Relaxed surfaces of Co4PSi3 (R3)

Miller indices refer to the conventional cell with roughly a = 6.2 Å, c = 7.6 Å. A slab's termination, or an adsorbate's site, needn't be the most stable one. Unless it was free, the lattice is the bulk crystal's, which may come from another functional.

A (10-11) slab (12 Co, 3 P and 9 Si atoms), relaxed in r2SCAN with the first 8 atoms held:
24
Lattice="4.3814 0 0 -0.0658 4.3809 0 0 0 25.9092" pbc="T T F"
Co 1.544 2.885 11.39
P 3.643 3.698 11.439
Si 1.512 0.741 12.28
Co 3.735 1.6 12.251
Co 2.861 3.779 13.549
Si 0.718 2.89 13.626
Si 2.879 1.555 14.409
Co 0.655 0.665 14.519
P 3.671 3.604 7.065
Co 1.508 2.866 7.175
Si 1.478 0.665 7.762
Co 3.714 1.501 7.932
Si 0.655 2.847 9.234
Co 2.823 3.719 9.217
Si 2.809 1.49 10.003
Co 0.598 0.597 10.167
Co 1.612 2.931 15.744
P 3.724 3.755 15.859
Co 3.789 1.668 16.6
Si 1.572 0.825 16.678
Co 2.875 3.807 17.873
Si 0.739 2.933 18.264
Co 0.713 0.755 18.728
Si 2.905 1.562 18.803

A (01-12) slab (16 Co, 4 P and 12 Si atoms), relaxed in r2SCAN with the first 11 atoms held:
32
Lattice="4.3814 0 0 0 6.2426 0 0 0 25.9169" pbc="T T F"
Co 0.589 0 11.333
Co 2.861 4.659 11.531
Co 3.735 2.197 12.135
Si 0.718 4.08 12.21
Si 1.512 1.605 12.759
P 3.709 0 13.158
Si 2.879 3.679 13.703
Co 1.61 5.629 13.694
Co 0.655 3.121 14.407
Co 2.927 1.538 14.605
Co 3.801 5.318 15.209
P 3.626 6.14 7.073
Si 2.724 3.622 7.553
Co 1.518 5.55 7.621
Co 2.822 1.5 8.424
Co 0.475 3.167 8.36
Si 0.666 0.987 8.947
Co 3.691 5.328 9.144
Si 1.456 4.723 9.69
P 3.629 3.115 10.083
Si 2.819 0.563 10.603
Co 1.572 2.473 10.631
Si 0.784 0.935 15.307
Si 1.562 4.729 15.836
P 3.77 3.095 16.237
Co 1.677 2.453 16.704
Si 2.988 0.501 17.001
Co 0.773 0.006 17.482
Co 2.893 4.569 17.588
Co 3.887 2.244 18.225
Si 0.771 4.145 18.379
Si 1.663 1.699 18.874

A (11-20) slab (16 Co, 4 P and 12 Si atoms), relaxed in r2SCAN with the first 11 atoms held:
32
Lattice="4.3814 0 0 0.1315 6.1482 0 0 0 26.1033" pbc="T T F"
Co 1.676 4.583 11.302
Co 3.867 6.098 11.613
Si 1.512 0.574 12.205
Co 2.927 2.42 12.272
Si 0.784 3.099 12.851
Si 2.944 4.593 13.253
P 3.709 0.973 13.81
Co 0.721 5.296 13.81
Co 1.61 1.509 14.423
Co 3.801 3.024 14.734
Si 1.578 3.648 15.326
Si 2.856 4.731 7.06
P 3.757 1.039 7.54
Co 0.647 5.323 7.649
Co 1.685 1.444 8.255
Co 3.756 3.04 8.458
Si 1.536 3.613 8.908
Co 2.979 5.455 9.239
Si 0.703 0.027 9.725
Si 2.884 1.532 10.115
Co 0.646 2.234 10.696
P 3.776 4.041 10.678
Co 2.979 5.463 15.395
Si 0.736 0.008 15.985
Si 2.882 1.54 16.367
Co 0.654 2.262 16.841
P 3.764 4.112 17.238
Co 1.625 4.595 17.604
Co 3.812 0.052 17.774
Co 2.869 2.453 18.422
Si 1.566 0.57 18.48
Si 0.715 2.923 19.069

A (3-1-21) slab (24 Co, 6 P and 18 Si atoms), relaxed in r2SCAN with the first 16 atoms held:
48
Lattice="4.3814 0 0 -0.1973 9.7361 0 0 0 24.4603" pbc="T T F"
Co 0.589 0.807 10.952
Si 1.38 5.795 10.958
Co 1.413 8.11 11.128
Si 0.652 3.196 11.156
Si 2.813 1.652 11.254
Co 3.604 6.575 11.319
Co 2.796 4.025 11.487
P 3.511 8.814 11.537
Co 0.523 4.72 12.923
Si 1.315 9.707 12.929
Co 1.544 2.286 13.099
Si 0.586 7.108 13.127
Si 2.747 5.565 13.225
Co 3.735 0.752 13.29
P 3.643 2.991 13.508
Co 2.73 7.937 13.458
Si 1.367 7.666 6.985
Co 0.462 2.706 7.185
Si 2.671 3.517 7.185
Si 0.509 5.069 7.162
Co 1.578 0.248 7.253
P 3.705 0.861 7.282
Co 3.626 8.431 7.462
Co 2.673 5.878 7.606
Si 1.477 1.862 8.959
Co 0.434 6.6 9.014
Co 1.458 4.177 9.174
Si 0.541 9.042 9.171
Si 2.67 7.472 9.27
Co 3.686 2.683 9.432
Co 2.884 0.11 9.539
P 3.545 4.87 9.497
Co 0.478 8.627 14.849
Si 1.424 3.897 14.956
Co 1.481 6.179 15.006
Si 0.695 1.265 15.128
Co 3.663 4.647 15.218
Si 2.684 9.446 15.205
Co 2.825 2.127 15.404
P 3.627 6.889 15.511
Co 0.527 2.807 16.845
Co 1.671 0.354 16.964
Si 1.391 7.798 17.109
Co 3.611 8.556 17.109
Si 2.725 3.677 17.195
Si 0.571 5.183 17.229
Co 2.733 5.974 17.208
P 3.773 0.991 17.442

A (2-1-13) slab (24 Co, 6 P and 18 Si atoms), relaxed in r2SCAN with the first 20 atoms held:
48
Lattice="4.3814 0 0 0.0658 9.8555 0 0 0 26.7699" pbc="T T F"
Co 0.655 9.59 11.117
Co 3.735 2.071 11.194
Co 1.61 5.819 11.605
Co 2.927 8.147 11.799
Si 1.512 1.704 11.971
Si 2.879 3.969 12.222
Si 0.784 7.809 12.625
P 3.709 0.304 12.851
Co 0.655 3.659 13.064
Co 3.801 5.996 13.141
Co 1.676 9.744 13.552
Co 2.927 2.216 13.746
Si 1.578 5.628 13.918
Si 2.944 7.893 14.169
Si 0.784 1.878 14.572
P 3.774 4.228 14.799
Co 0.721 7.583 15.011
Co 3.801 0.065 15.088
Co 1.676 3.812 15.499
Co 2.993 6.14 15.693
P 3.717 8.27 7.134
Co 1.565 7.845 7.808
Co 2.848 0.259 8.079
Si 2.772 5.966 8.342
Si 0.646 0.025 8.589
P 3.606 2.224 8.905
Co 0.542 5.757 9.235
Co 3.751 8.028 9.339
Co 1.511 1.84 9.695
Co 2.869 4.184 9.815
Si 1.515 7.659 10.025
Si 2.826 0.069 10.297
Si 0.714 3.869 10.497
P 3.688 6.233 10.897
Si 1.627 9.564 15.863
Si 2.976 1.992 16.344
Si 0.864 5.788 16.506
P 3.829 8.116 16.753
Co 0.766 1.668 16.974
Co 3.846 4.044 16.991
Co 1.743 7.703 17.375
Co 2.898 0.1 17.58
Si 1.59 3.656 17.866
Si 2.993 5.766 18.291
Si 0.819 9.752 18.451
Co 0.809 5.624 18.713
Co 3.908 7.894 18.902
Si 1.709 7.543 19.65

A (21-31) slab (24 Co, 6 P and 18 Si atoms), relaxed in r2SCAN with the first 18 atoms held:
48
Lattice="4.3814 0 0 0.1973 9.7361 0 0 0 26.1689" pbc="T T F"
P 3.84 6.746 10.952
Si 1.578 2.969 11.275
Si 2.879 0.616 11.584
Co 1.741 7.057 11.705
Co 2.993 4.696 11.93
Co 0.655 1.104 12.338
Co 3.933 8.392 12.485
Si 0.85 5.154 12.696
P 3.774 2.833 12.923
Si 1.709 8.793 13.246
Si 3.01 6.44 13.555
Co 1.676 3.144 13.676
Co 2.927 0.784 13.901
Co 0.786 6.928 14.309
Co 3.867 4.479 14.456
Si 0.784 1.242 14.667
P 3.906 8.657 14.894
Si 1.644 4.88 15.217
P 3.831 4.759 7.237
Si 2.89 8.517 7.746
Co 1.624 5.099 7.904
Co 2.974 2.928 8.125
Co 0.676 8.929 8.5
Co 3.82 6.525 8.592
Si 0.781 3.179 8.663
P 3.782 1.052 8.794
Si 1.595 6.921 9.196
Si 2.952 4.578 9.643
Co 1.686 1.245 9.729
Co 3.024 8.562 10.049
Co 0.711 5.029 10.416
Co 3.812 2.58 10.558
Si 0.895 9.094 10.713
Si 2.947 2.524 15.527
Co 1.819 8.972 15.607
Co 3.033 6.573 15.835
Co 0.717 3.05 16.202
Co 3.831 0.57 16.38
Si 0.921 7.054 16.603
P 3.819 4.715 17.086
Si 1.584 0.939 17.339
Co 1.688 5.045 17.621
Co 2.909 2.761 17.72
Si 3.075 8.498 17.671
Co 0.88 8.748 18.063
Co 3.929 6.495 18.288
Si 0.762 3.063 18.529
Si 1.736 6.882 18.997
